Relaxed point defects in GeSiO4 (P3121)

Each is one defect in a periodic cell, named by the atoms that it adds and removes. Nearby atoms may have rearranged, and its site needn't be the most stable one. Unless it was free, the lattice is the bulk crystal's, which may come from another functional.

O in place of one Si atom (Ge12O49Si11, charge -1, atomic moments summing to 0.9 μB), loosely relaxed in r2SCAN:
72
Lattice="9.8997 0 0 4.9498 8.5734 0 0 0 11.0593" pbc="T T T"
O 2.873 2.548 0.54
O 7.892 2.579 0.645
O 10.387 6.881 0.604
O 5.361 6.877 0.656
O 7.795 6.158 1.216
O 5.284 1.752 1.296
O 12.735 5.972 1.314
O 10.293 1.776 1.351
Si 3.746 1.982 1.771
Si 11.225 6.231 1.834
Si 6.293 6.269 1.816
Si 8.78 1.959 1.86
O 3.243 0.533 2.319
O 8.209 0.515 2.338
O 5.808 4.801 2.318
O 10.627 4.821 2.358
O 3.713 3.023 3.029
O 8.686 2.957 3.148
O 6.236 7.249 3.112
O 11.172 7.252 3.1
Ge 4.78 4.264 3.646
Ge 9.694 4.262 3.73
Ge 12.186 8.546 3.691
Ge 7.235 8.563 3.684
O 1.289 1.299 4.269
O 6.232 1.263 4.304
O 8.654 5.533 4.333
O 3.787 5.567 4.262
O 5.759 3.718 4.993
O 10.751 3.752 5.045
O 8.214 8.025 5.04
O 13.193 8.02 5.025
Si 1.373 2.296 5.549
Si 6.341 2.309 5.547
Si 3.869 6.588 5.528
Si 8.727 6.578 5.581
O 10.27 6.794 6.043
O 2.897 2.429 6.1
O 7.856 2.529 6.062
O 5.377 6.801 6.05
O 12.876 5.988 6.748
O 5.486 1.716 6.795
O 10.39 1.695 6.751
O 7.874 6.008 6.826
Ge 8.822 1.974 7.447
Ge 11.263 6.225 7.371
Ge 3.874 1.867 7.452
Ge 6.25 6.218 7.492
O 5.569 4.609 7.875
O 3.621 0.159 8.019
O 8.172 0.446 7.982
O 10.684 4.701 8.001
O 8.662 3.202 8.694
O 11.234 7.369 8.7
O 3.771 2.968 8.801
O 6.019 7.062 8.984
O 2.774 0.039 9.201
Si 7.225 0.009 9.216
Si 4.711 4.241 9.199
Si 9.676 4.355 9.236
O 0.919 1.5 9.479
O 8.741 5.643 9.596
O 6.289 1.243 9.693
O 3.716 5.423 9.71
O 8.56 8.448 10.38
O 5.689 3.881 10.452
O 13.048 8.119 10.496
O 10.497 3.99 10.583
Ge 11.133 2.349 10.94
Ge 13.694 6.588 11.025
Ge 8.794 6.737 10.951
Ge 6.289 2.352 11.054

O in place of one Si atom (Ge12O49Si11, charge -3, atomic moments summing to 0.9 μB), loosely relaxed in r2SCAN:
72
Lattice="9.8997 0 0 4.9498 8.5734 0 0 0 11.0593" pbc="T T T"
Ge 8.686 6.952 0.024
O 2.751 2.553 0.456
O 10.38 6.963 0.552
O 7.794 2.592 0.725
O 5.435 6.719 0.756
O 12.83 6.063 1.059
O 5.17 1.691 1.235
O 10.25 1.775 1.209
O 7.899 6.14 1.426
Si 3.638 1.996 1.694
Si 11.37 6.297 1.653
Si 8.802 2.002 1.856
Si 6.357 6.178 1.923
O 3.126 0.581 2.319
O 10.744 4.911 2.293
O 8.349 0.555 2.406
O 5.956 4.689 2.448
O 3.726 3.057 2.956
O 11.305 7.273 2.99
O 8.817 3.045 3.103
O 6.193 7.194 3.201
Ge 4.892 4.131 3.736
Ge 9.797 4.386 3.665
Ge 7.176 8.548 3.694
Ge 12.307 8.5 3.698
O 1.218 1.283 4.278
O 6.438 1.246 4.368
O 3.997 5.478 4.406
O 8.672 5.495 4.424
O 10.902 3.822 4.93
O 13.239 7.905 5.046
O 8.216 8.007 4.996
O 5.877 3.591 5.083
Si 1.443 2.361 5.48
Si 3.948 6.531 5.647
Si 6.574 2.23 5.679
Si 8.664 6.578 5.662
O 3.03 2.407 5.885
O 10.231 6.81 6.063
O 8.035 2.443 6.282
O 5.34 6.942 6.327
O 12.829 5.883 6.748
O 5.587 1.573 6.811
O 10.572 1.887 6.788
O 7.761 6.06 6.89
Ge 3.912 1.74 7.272
Ge 11.244 6.25 7.38
O 3.514 0.004 7.643
Ge 9.142 2 7.805
Ge 6.219 6.44 7.828
O 5.64 4.696 7.943
O 8.29 0.473 8.023
O 10.529 4.816 8.061
O 7.286 8.295 8.365
O 3.806 2.856 8.615
O 11.297 7.429 8.659
O 8.523 3.374 8.762
Si 4.672 4.156 9.115
Si 7.322 0.018 9.224
O 10.454 1.64 9.322
Si 9.523 4.527 9.323
O 5.376 7.017 9.27
O 6.336 1.213 9.7
O 3.554 5.183 9.693
O 8.599 5.777 9.741
O 5.597 3.797 10.424
O 13.115 8.113 10.502
O 8.072 8.464 10.539
O 10.429 4.077 10.595
Ge 4.095 6.582 10.688
Ge 11.013 2.395 10.783
Ge 6.236 2.309 11.052

O in place of one Ge atom (Ge11O49Si12, charge +2), loosely relaxed in r2SCAN:
72
Lattice="9.8997 0 0 4.9498 8.5734 0 0 0 11.0593" pbc="T T T"
Ge 8.791 6.599 0.01
Ge 13.765 6.718 0.064
O 7.985 2.559 0.496
O 3.012 2.653 0.517
O 10.433 6.808 0.554
O 5.45 7.041 0.78
O 5.407 1.821 1.331
O 10.329 1.839 1.362
O 7.836 6.042 1.378
O 12.809 6.062 1.385
Si 3.847 1.986 1.751
Si 8.77 1.967 1.789
Si 11.263 6.25 1.834
Si 6.356 6.347 1.925
O 3.222 0.483 1.965
O 8.198 0.536 2.292
O 10.718 4.798 2.312
O 5.702 4.969 2.498
O 8.594 3.01 3.028
O 3.727 2.949 3.055
O 11.104 7.302 3.064
O 6.339 7.018 3.479
Ge 7.178 0.029 3.636
Ge 9.713 4.209 3.612
Ge 4.665 4.268 3.759
O 7.252 8.466 3.929
O 1.381 0.903 4.239
O 6.168 1.316 4.257
O 3.623 5.538 4.336
O 8.77 5.533 4.279
O 10.75 3.414 4.793
O 13.117 8.061 4.98
O 5.688 3.751 5.079
O 8.034 8.144 5.081
Si 1.436 2.135 5.547
Si 6.312 2.318 5.529
Si 8.715 6.562 5.496
Si 13.633 6.633 5.541
O 2.939 2.398 6.016
O 7.861 2.53 5.973
O 10.165 7.013 6.033
O 5.24 6.872 6.081
O 10.401 1.569 6.722
O 7.817 6.043 6.712
O 5.518 1.716 6.817
O 12.748 6.071 6.778
Ge 8.775 1.898 7.336
Ge 3.905 1.948 7.437
Ge 6.219 6.27 7.394
Ge 11.134 6.346 7.367
O 10.476 4.794 7.844
O 8.138 0.396 7.949
O 3.249 0.428 8.012
O 5.665 4.725 7.975
O 8.755 3.039 8.672
O 3.772 3.125 8.732
O 6.276 7.37 8.762
O 11.143 7.396 8.762
Si 2.275 0.013 9.247
Si 7.199 0.012 9.22
Si 4.732 4.336 9.247
Si 9.648 4.303 9.158
O 1.329 1.223 9.742
O 6.237 1.246 9.668
O 8.67 5.483 9.716
O 3.854 5.59 9.772
O 10.656 3.906 10.372
O 5.687 3.909 10.495
O 8.183 8.155 10.506
O 13.088 8.196 10.487
Ge 6.341 2.369 11.003
Ge 11.249 2.406 11.039

O in place of one Ge atom (Ge11O49Si12, charge -2), loosely relaxed in r2SCAN:
72
Lattice="9.8997 0 0 4.9498 8.5734 0 0 0 11.0593" pbc="T T T"
Ge 3.849 6.62 0.032
Ge 1.336 2.249 0.124
Ge 8.763 6.576 0.063
O 7.901 2.502 0.536
O 10.41 6.696 0.626
O 5.478 6.826 0.641
O 2.915 2.411 0.841
O 5.317 1.614 1.301
O 10.196 1.645 1.376
O 7.79 5.992 1.381
O 12.8 6.043 1.387
O 5.618 4.356 1.813
Si 6.224 5.892 1.789
Si 8.696 2.018 1.877
Si 11.264 6.16 1.912
Si 3.901 1.933 2.057
O 8.119 0.582 2.372
O 3.692 0.32 2.544
O 10.835 4.713 2.451
O 8.553 3.184 2.973
O 11.118 7.256 3.098
O 3.919 2.999 3.237
O 5.847 6.194 3.323
Ge 4.929 4.517 3.541
O 7.658 8.415 3.502
Ge 7.13 0.008 3.691
Ge 9.871 4.09 3.825
O 10.746 2.442 4.133
O 8.83 5.568 4.131
O 6.163 1.331 4.284
O 3.594 5.421 4.345
O 8.32 8.207 4.785
O 5.873 3.879 4.927
O 13.055 8.004 5.017
Si 8.764 6.65 5.295
Si 6.299 2.432 5.468
Si 13.618 6.552 5.485
O 10.63 4.34 5.567
Si 11.177 2.786 5.654
O 7.834 2.551 6.006
O 2.848 2.659 6.025
O 5.198 6.923 6.038
O 10.171 7.024 6.049
O 7.83 6.13 6.538
O 5.439 1.882 6.744
O 10.427 1.863 6.798
O 12.784 6.015 6.777
Ge 3.801 2.017 7.33
Ge 11.122 6.194 7.274
Ge 6.258 6.306 7.262
Ge 8.775 1.969 7.366
O 5.637 4.785 7.877
O 8.169 0.443 7.965
O 3.228 0.482 7.951
O 10.676 4.737 8.137
O 11.185 7.356 8.631
O 3.762 3.11 8.709
O 8.715 3.078 8.731
O 6.332 7.364 8.675
Si 4.76 4.307 9.157
Si 12.136 8.533 9.177
Si 7.276 8.567 9.213
Si 9.684 4.244 9.307
O 6.23 1.153 9.712
O 1.375 1.18 9.778
O 8.701 5.439 9.781
O 3.823 5.481 9.753
O 5.784 3.802 10.291
O 8.228 8.101 10.446
O 13.09 8.096 10.428
O 10.605 3.762 10.557
Ge 6.256 2.305 11.056

O in place of one Ge atom (Ge11O49Si12, charge +1, atomic moments summing to 0.8 μB), loosely relaxed in r2SCAN:
72
Lattice="9.8997 0 0 4.9498 8.5734 0 0 0 11.0593" pbc="T T T"
Ge 8.747 6.582 0.006
Ge 13.728 6.676 0.002
O 2.999 2.629 0.528
O 7.964 2.629 0.512
O 5.473 6.847 0.588
O 10.378 6.831 0.573
O 5.389 1.814 1.31
O 7.805 5.9 1.329
O 12.776 6.076 1.344
O 10.309 1.886 1.363
Si 3.836 1.959 1.748
Si 8.757 2.037 1.796
Si 6.268 6.101 1.791
Si 11.244 6.275 1.825
O 3.215 0.451 2.025
O 5.609 4.674 2.243
O 8.182 0.601 2.278
O 10.702 4.829 2.329
O 3.703 2.826 3.124
O 8.595 3.067 3.058
O 11.134 7.307 3.073
O 6.105 6.858 3.242
Ge 7.211 0.034 3.626
Ge 9.689 4.29 3.639
Ge 4.682 4.187 3.672
O 2.411 0.008 4.227
O 1.558 1.042 4.35
O 6.175 1.277 4.288
O 3.717 5.52 4.258
O 8.791 5.652 4.316
O 10.736 3.531 4.848
O 13.191 8.053 4.931
O 5.728 3.746 5.011
O 7.938 8.195 5.41
Si 6.313 2.322 5.52
Si 13.701 6.611 5.462
Si 1.447 2.281 5.623
Si 8.738 6.59 5.609
O 7.859 2.543 5.974
O 5.291 6.88 6.044
O 2.944 2.526 6.107
O 10.184 7.047 6.128
O 12.784 6.039 6.682
O 10.408 1.644 6.751
O 5.512 1.745 6.817
O 7.833 5.98 6.773
Ge 8.768 1.929 7.343
Ge 6.21 6.261 7.392
Ge 11.222 6.33 7.383
Ge 3.91 1.939 7.477
O 10.541 4.784 7.844
O 8.141 0.414 7.932
O 5.584 4.729 7.927
O 3.259 0.422 8.049
O 8.752 3.075 8.666
O 6.255 7.377 8.74
O 3.765 3.085 8.787
O 11.224 7.372 8.783
Si 9.675 4.318 9.15
Si 7.227 0.037 9.226
Si 4.706 4.331 9.233
Si 2.259 0.004 9.269
O 1.303 1.227 9.725
O 6.271 1.269 9.672
O 8.705 5.511 9.671
O 3.757 5.552 9.711
O 5.706 3.937 10.445
O 10.668 3.908 10.366
O 8.111 8.132 10.548
O 13.133 8.214 10.475
Ge 6.327 2.406 11.011
Ge 11.249 2.4 11.032

O in place of one Ge atom (Ge11O49Si12, charge -1, atomic moments summing to 0.9 μB), loosely relaxed in r2SCAN:
72
Lattice="9.8997 0 0 4.9498 8.5734 0 0 0 11.0593" pbc="T T T"
Ge 3.838 6.647 0.032
Ge 8.783 6.568 0.021
Ge 1.309 2.254 0.095
O 7.87 2.505 0.548
O 10.413 6.699 0.626
O 5.473 6.864 0.634
O 2.881 2.415 0.84
O 5.283 1.624 1.314
O 10.181 1.628 1.346
O 7.805 6.013 1.358
O 12.806 6.059 1.394
Si 6.245 5.959 1.766
Si 8.684 1.983 1.861
O 5.59 4.444 1.866
Si 11.265 6.157 1.91
Si 3.878 2.002 2.041
O 8.107 0.55 2.359
O 10.842 4.698 2.434
O 3.638 0.376 2.642
O 8.564 3.139 2.981
O 11.101 7.248 3.107
O 3.905 3.035 3.243
O 5.93 6.274 3.325
Ge 4.93 4.527 3.584
O 7.669 8.536 3.632
Ge 7.118 0.006 3.692
Ge 9.889 4.044 3.792
O 10.798 2.348 4.082
O 8.829 5.525 4.122
O 6.155 1.345 4.27
O 3.628 5.484 4.332
O 8.405 8.169 4.783
O 5.885 3.895 4.942
O 13.041 8.03 5.036
Si 8.787 6.556 5.323
Si 6.309 2.432 5.469
O 10.611 4.256 5.504
Si 13.622 6.592 5.509
Si 11.181 2.708 5.613
O 7.846 2.549 5.992
O 2.849 2.611 6.006
O 5.215 6.928 6.044
O 10.183 6.975 6.053
O 7.821 6.102 6.543
O 5.447 1.888 6.742
O 10.424 1.813 6.767
O 12.791 6.011 6.781
Ge 3.811 2.021 7.339
Ge 11.145 6.211 7.32
Ge 6.254 6.297 7.286
Ge 8.777 1.944 7.35
O 8.146 0.426 7.949
O 3.248 0.476 7.944
O 5.647 4.777 7.907
O 10.648 4.72 8.083
O 8.726 3.04 8.727
O 3.751 3.123 8.709
O 11.18 7.348 8.676
O 6.342 7.365 8.682
Si 2.339 -0.001 9.206
Si 4.744 4.316 9.177
Si 12.135 8.545 9.184
Si 9.678 4.23 9.277
O 6.207 1.162 9.692
O 8.693 5.427 9.75
O 3.815 5.51 9.75
O 1.386 1.191 9.754
O 5.729 3.81 10.356
O 8.234 8.106 10.446
O 13.084 8.131 10.443
O 10.603 3.776 10.535
Ge 6.239 2.287 11.045

Si in place of one O atom (Ge12O47Si13, charge +2), loosely relaxed in r2SCAN:
72
Lattice="9.8997 0 0 4.9498 8.5734 0 0 0 11.0593" pbc="T T T"
Ge 8.665 6.66 0.008
Ge 6.165 2.291 0.07
O 5.425 6.636 0.351
O 10.316 6.857 0.564
O 2.957 2.652 0.65
O 7.749 2.436 0.812
O 5.191 1.507 1.321
O 10.301 1.814 1.252
O 12.749 6.097 1.307
O 7.731 6.076 1.386
Si 6.143 6.046 1.671
Si 11.205 6.238 1.752
Si 3.7 1.885 1.874
Si 8.853 2.071 1.873
O 5.745 4.576 2.243
O 10.664 4.831 2.326
O 2.863 0.64 2.501
O 8.594 0.496 2.583
O 5.555 7.006 2.867
O 11.125 7.298 3.027
O 3.792 2.837 3.196
O 8.822 2.98 3.2
Si 4.968 8.314 3.526
Ge 4.822 4.148 3.676
Ge 9.725 4.391 3.745
Ge 12.111 8.528 3.661
Ge 2.1 0.781 4.141
O 6.333 1.281 4.325
O 8.659 5.658 4.27
O 3.706 5.324 4.353
O 13.559 7.864 4.634
O 5.881 3.747 5.015
O 10.836 3.886 5.016
O 7.944 8.105 5.049
Si 3.879 6.383 5.542
Si 8.667 6.747 5.49
Si 6.429 2.348 5.592
Si 1.606 2.563 5.655
O 10.222 7.035 5.932
O 7.965 2.537 6.026
O 5.376 6.663 6.02
O 3.024 2.916 6.338
O 10.512 1.753 6.664
O 12.741 6.244 6.713
O 5.551 1.712 6.788
O 7.965 6.049 6.79
Ge 11.104 6.411 7.323
Ge 8.921 1.983 7.398
Ge 6.356 6.214 7.434
Ge 3.97 1.965 7.495
O 3.248 0.438 7.94
O 8.227 0.471 7.94
O 10.564 4.862 7.918
O 5.729 4.702 8.054
O 8.83 3.096 8.739
O 6.22 7.454 8.66
O 11.155 7.509 8.676
O 3.967 2.932 8.941
Si 2.257 0.062 9.18
Si 7.229 0.09 9.174
Si 9.684 4.393 9.205
Si 4.791 4.269 9.314
O 1.339 1.332 9.622
O 3.686 5.419 9.632
O 6.318 1.328 9.678
O 8.649 5.536 9.713
O 13.071 8.164 10.445
O 10.655 3.99 10.455
O 8.066 8.198 10.492
O 5.7 3.903 10.62
Ge 13.643 6.589 10.925
Ge 11.287 2.446 10.976

Si in place of one O atom (Ge12O47Si13, charge +4), loosely relaxed in r2SCAN:
72
Lattice="9.8997 0 0 4.9498 8.5734 0 0 0 11.0593" pbc="T T T"
Ge 3.932 6.334 0.023
Ge 6.26 2.362 0.066
Ge 8.715 6.693 0.051
O 5.52 6.733 0.57
O 10.375 6.912 0.572
O 7.862 2.615 0.682
O 2.877 2.823 0.781
Ge 11.112 3.286 0.888
O 5.202 1.649 1.247
O 12.707 5.98 1.272
O 10.21 1.895 1.42
O 7.867 6.011 1.413
Si 11.206 6.283 1.802
Si 3.755 1.962 1.895
Si 8.655 1.974 1.943
Si 6.328 6.178 1.91
O 10.676 4.685 2.183
O 3.097 0.534 2.268
O 8.124 0.497 2.323
O 5.727 4.736 2.337
O 6.152 7.236 3.117
O 11.136 7.172 3.127
O 3.769 2.889 3.221
O 8.587 3.002 3.2
Ge 4.753 4.239 3.724
Ge 9.645 4.27 3.732
Ge 12.102 8.538 3.701
Ge 7.142 8.57 3.675
O 6.182 1.311 4.242
O 3.696 5.559 4.18
O 8.729 5.651 4.22
O 1.197 1.302 4.299
O 10.759 3.819 4.997
O 8.18 8.089 5.012
O 5.744 3.774 5.108
O 13.079 8.021 5.057
Si 13.682 6.568 5.437
Si 6.301 2.303 5.517
Si 1.437 2.369 5.488
Si 8.784 6.675 5.495
O 2.975 2.546 5.946
O 5.325 6.813 5.915
O 7.86 2.515 5.981
O 10.3 6.9 6.016
O 12.918 5.941 6.737
O 5.541 1.658 6.814
O 10.523 1.894 6.847
O 7.932 6.034 6.755
Ge 6.25 6.057 7.163
Ge 3.88 1.915 7.296
Ge 8.897 2.264 7.321
Ge 11.287 6.214 7.278
O 3.124 0.427 7.906
O 5.703 4.613 7.931
O 10.584 4.782 7.972
O 8.608 0.582 8.187
O 6.019 7.4 8.551
O 11.396 7.421 8.584
O 3.806 2.935 8.718
O 8.721 3.193 8.784
Si 7.291 0.02 9.182
Si 9.9 0.037 9.2
Si 4.734 4.173 9.163
Si 7.227 8.557 9.161
Si 9.658 4.453 9.259
O 3.763 5.407 9.626
O 8.675 5.672 9.682
O 6.443 1.173 9.81
O 13.563 7.999 10.179
O 5.652 3.845 10.456
O 10.629 4.068 10.498
O 7.997 8.194 10.495

Si in place of one O atom (Ge12O47Si13, charge +6), loosely relaxed in r2SCAN:
72
Lattice="9.8997 0 0 4.9498 8.5734 0 0 0 11.0593" pbc="T T T"
Ge 8.85 6.685 0
Ge 6.313 2.427 0.141
O 5.579 6.737 0.411
O 2.868 2.677 0.49
O 10.501 6.839 0.548
O 7.831 2.701 1.062
O 10.254 1.587 1.235
O 12.929 5.919 1.219
O 5.253 1.879 1.406
Si 11.403 6.084 1.648
O 7.917 6.44 1.613
Si 3.695 2.144 1.772
Si 6.216 6.231 1.78
Si 8.924 2.019 1.96
O 10.709 4.676 2.138
O 3.069 0.728 2.23
O 5.777 4.776 2.295
O 3.489 3.206 2.996
O 6.061 7.32 3.012
O 8.283 0.91 3.102
O 11.289 6.967 3.07
Ge 7.709 7.899 3.114
O 9.396 2.749 3.542
Ge 4.61 4.409 3.56
Ge 10.113 4.465 3.748
Ge 11.929 8.358 3.795
O 5.785 0.967 4.207
O 3.84 5.864 4.213
O 8.806 5.455 4.294
Si 8.868 1.555 4.689
O 8.291 7.916 4.751
O 5.494 3.626 4.876
O 11.198 4.203 5.091
O 13.362 8.365 5.09
Si 5.837 2.15 5.328
Si 8.822 6.576 5.515
O 7.564 2.171 5.629
Si 4.029 6.732 5.561
O 10.359 6.914 5.979
O 9.852 2.084 6.108
O 5.515 6.924 6.078
Si 11.116 3.336 6.419
O 5.306 1.648 6.739
O 2.55 2.6 6.702
O 12.94 6.188 6.718
O 8.024 5.96 6.765
Ge 8.344 1.974 7.344
Ge 11.325 6.356 7.324
Ge 6.388 6.124 7.399
Ge 3.808 1.791 7.649
O 10.648 4.528 7.663
O 5.745 4.549 7.829
O 3.219 0.189 7.95
O 8.011 0.407 7.919
O 8.5 3.282 8.421
O 6.285 7.15 8.808
O 11.208 7.276 8.797
O 4.076 2.817 9.008
Si 9.601 4.278 9.111
Si 4.923 4.187 9.201
Si 7.194 8.417 9.219
Si 12.159 8.522 9.331
O 1.291 1.128 9.55
O 3.864 5.379 9.538
O 8.83 5.576 9.661
O 6.437 1.244 9.888
O 10.493 3.678 10.271
O 13.217 8.061 10.445
O 5.949 3.962 10.459
O 8.138 8.163 10.523
Ge 1.324 2.214 10.922
Ge 3.955 6.489 10.872

Si in place of one O atom (Ge12O47Si13, charge -2), loosely relaxed in r2SCAN:
72
Lattice="9.8997 0 0 4.9498 8.5734 0 0 0 11.0593" pbc="T T T"
Ge 11.184 2.284 0.074
Ge 8.753 6.689 0.076
O 7.967 2.12 0.212
O 5.423 6.878 0.516
O 2.909 2.622 0.634
O 10.416 6.819 0.583
O 5.319 1.676 1.171
O 10.236 1.63 1.403
O 12.778 6.061 1.375
O 7.779 6.157 1.414
Si 8.635 1.898 1.672
Si 3.834 1.911 1.78
Si 6.229 6.334 1.836
Si 11.229 6.208 1.863
O 3.234 0.488 2.235
O 8.079 0.479 2.249
O 10.717 4.764 2.305
O 5.665 4.871 2.266
O 8.331 3.236 2.507
O 6.071 7.366 3.046
O 3.878 2.89 3.08
O 11.098 7.267 3.089
Ge 9.689 3.937 3.54
Ge 2.097 0.201 3.634
Ge 4.81 4.248 3.659
Ge 12.161 8.525 3.677
O 8.76 5.335 4.215
O 6.304 1.322 4.277
O 3.762 5.488 4.295
Si 10.264 1.691 4.43
O 8.094 7.89 4.805
O 5.838 3.767 5.006
O 13.068 7.911 5.03
Si 8.755 6.51 5.333
Si 6.41 2.34 5.53
Si 3.825 6.528 5.545
O 10.958 4.445 5.898
O 10.208 6.908 5.937
Si 11.3 2.872 6.042
O 5.349 6.85 6.01
O 7.922 2.589 6.065
O 3.025 2.688 6.195
O 7.924 5.94 6.655
O 5.571 1.725 6.778
O 12.944 5.964 6.828
Ge 11.171 5.93 7.081
Ge 6.346 6.233 7.315
Ge 3.969 1.922 7.44
O 10.573 2.161 7.372
Ge 8.82 2.073 7.503
O 3.203 0.438 7.946
O 5.672 4.738 7.942
O 8.26 0.486 7.958
O 11.222 7.31 8.328
O 10.683 4.815 8.372
O 6.324 7.345 8.686
O 3.936 2.97 8.845
O 8.48 3.262 8.75
Si 12.097 8.443 8.989
Si 2.289 0.002 9.214
Si 4.826 4.263 9.24
Si 9.55 4.326 9.366
O 6.114 1.051 9.495
O 1.298 1.142 9.799
O 3.809 5.382 9.782
O 8.573 5.523 9.846
O 12.953 8.007 10.313
O 5.843 3.808 10.42
O 8.225 8.204 10.447
O 10.362 3.738 10.646
Ge 6.282 2.163 10.843
Ge 13.677 6.605 11.034

Si in place of one O atom (Ge12O47Si13, charge -4), loosely relaxed in r2SCAN:
72
Lattice="9.8997 0 0 4.9498 8.5734 0 0 0 11.0593" pbc="T T T"
Ge 8.621 6.538 0.056
O 7.949 2.099 0.286
O 2.915 2.583 0.528
O 10.27 6.708 0.613
O 5.343 6.824 0.616
O 5.321 1.722 1.209
O 12.672 6.004 1.337
O 10.253 1.681 1.367
O 7.661 6.028 1.421
Si 3.804 1.927 1.736
Si 8.662 1.908 1.718
Si 11.146 6.161 1.873
Si 6.137 6.262 1.949
O 3.224 0.495 2.194
O 8.166 0.496 2.365
O 10.689 4.727 2.392
O 5.523 4.875 2.475
O 8.363 3.217 2.587
O 3.73 2.96 2.971
O 11.067 7.293 3.043
O 6.081 7.398 3.074
Ge 2.079 0.27 3.623
Ge 9.66 3.948 3.687
Ge 12.091 8.553 3.699
Ge 4.64 4.146 3.884
O 8.769 5.436 4.228
O 6.192 1.312 4.288
O 3.692 5.551 4.35
Si 10.341 1.748 4.752
O 8.106 7.979 4.806
O 5.966 3.786 4.976
O 13.014 7.952 5.045
Si 8.752 6.606 5.349
Si 6.373 2.321 5.589
O 3.527 3.084 5.588
Si 13.657 6.581 5.597
O 11.144 4.639 5.715
Si 1.877 3.155 5.848
O 5.301 6.881 6.009
O 10.19 7.003 5.989
O 7.863 2.506 6.101
O 7.9 6.018 6.634
O 5.433 1.736 6.768
O 12.91 6.072 6.93
Ge 11.11 5.955 7.111
Ge 3.776 2.091 7.316
Ge 6.326 6.282 7.295
Ge 9.03 1.735 7.378
O 2.038 2.609 7.385
O 7.916 0.34 7.854
O 3.352 0.441 7.962
O 5.726 4.787 7.965
O 10.289 4.714 8.062
O 11.09 7.089 8.572
O 6.309 7.412 8.634
O 4.138 2.927 8.849
O 8.483 2.939 8.774
Si 11.972 8.345 9.033
Si 2.354 0.021 9.148
Si 4.911 4.249 9.255
Si 9.401 4.156 9.257
O 6.01 0.914 9.648
O 1.325 1.138 9.735
O 3.85 5.338 9.797
O 8.446 5.349 9.845
O 12.947 7.973 10.323
O 8.15 8.08 10.441
O 5.92 3.821 10.46
O 10.425 3.769 10.495
Ge 6.282 2.144 10.849
Ge 11.173 2.295 11.045
Ge 13.635 6.557 11.046

Si in place of one O atom (Ge12O47Si13, charge +3, atomic moments summing to 0.6 μB), loosely relaxed in r2SCAN:
72
Lattice="9.8997 0 0 4.9498 8.5734 0 0 0 11.0593" pbc="T T T"
Ge 6.197 2.308 0.038
Ge 8.681 6.644 0.011
O 5.423 6.687 0.396
O 2.988 2.63 0.627
O 10.33 6.864 0.562
O 7.794 2.454 0.753
O 5.258 1.546 1.33
O 10.337 1.827 1.286
O 12.767 6.11 1.325
O 7.743 6.054 1.39
Si 6.161 6.08 1.692
Si 11.218 6.246 1.749
Si 3.752 1.882 1.839
Si 8.866 2.1 1.847
O 5.698 4.636 2.269
O 10.67 4.838 2.32
O 2.969 0.577 2.446
O 8.599 0.522 2.589
O 5.67 7.108 2.909
O 11.124 7.301 3.033
O 3.766 2.805 3.201
O 8.786 3.004 3.177
Si 4.917 8.344 3.525
Ge 4.777 4.149 3.68
Ge 9.689 4.414 3.704
Ge 12.087 8.548 3.659
Ge 2.219 0.717 4.058
O 6.315 1.304 4.312
O 3.687 5.356 4.342
O 8.653 5.677 4.28
O 13.564 7.896 4.64
O 5.828 3.752 5.026
O 10.812 3.863 4.97
O 7.996 8.125 5.068
Si 3.888 6.392 5.55
Si 8.7 6.74 5.519
Si 6.402 2.36 5.59
Si 11.396 2.637 5.78
O 10.252 7.019 5.95
O 7.938 2.551 6.034
O 5.387 6.685 6.011
O 3.012 2.761 6.241
O 10.449 1.738 6.695
O 12.759 6.221 6.727
O 5.545 1.691 6.784
O 7.971 6.066 6.805
Ge 11.123 6.383 7.345
Ge 8.836 1.97 7.43
Ge 6.352 6.217 7.434
Ge 3.976 1.916 7.507
O 8.183 0.437 7.935
O 10.57 4.811 7.892
O 3.24 0.406 7.956
O 5.717 4.699 8.025
O 6.207 7.435 8.679
O 11.143 7.461 8.711
O 8.815 3.081 8.765
O 3.905 2.978 8.877
Si 2.248 0.036 9.203
Si 7.204 0.063 9.191
Si 9.693 4.374 9.207
Si 4.774 4.283 9.287
O 1.337 1.316 9.631
O 3.697 5.449 9.632
O 6.291 1.319 9.658
O 8.673 5.531 9.708
O 10.674 3.977 10.449
O 8.064 8.182 10.511
O 13.058 8.173 10.463
O 5.679 3.9 10.59
Ge 13.653 6.603 10.938
Ge 11.304 2.435 10.977
